Relaxed crystal structures

MgHf(BO3)2 (R-3), relaxed in r2SCAN:
{"group": "R-3", "cell": {"a": 4.742, "c": 15.09}, "sites": [["Mg", "3a", 0, 0, 0], ["Hf", "3b", 0, 0, 0.5], ["B", "6c", 0, 0, 0.2508], ["O", "18f", 0.2884, -0.004, 0.2496]]}

Cu2MgHfO4 (P2/m), relaxed in r2SCAN:
{"group": "P2/m", "cell": {"a": 5.444, "b": 3.21, "c": 5.987, "beta": 107.52}, "sites": [["Hf", "1a", 0, 0, 0], ["Mg", "1e", 0.5, 0.5, 0], ["Cu", "1g", 0.5, 0, 0.5], ["Cu", "1f", 0, 0.5, 0.5], ["O", "2m", 0.3882, 0, 0.1789], ["O", "2n", 0.8976, 0.5, 0.1803]]}
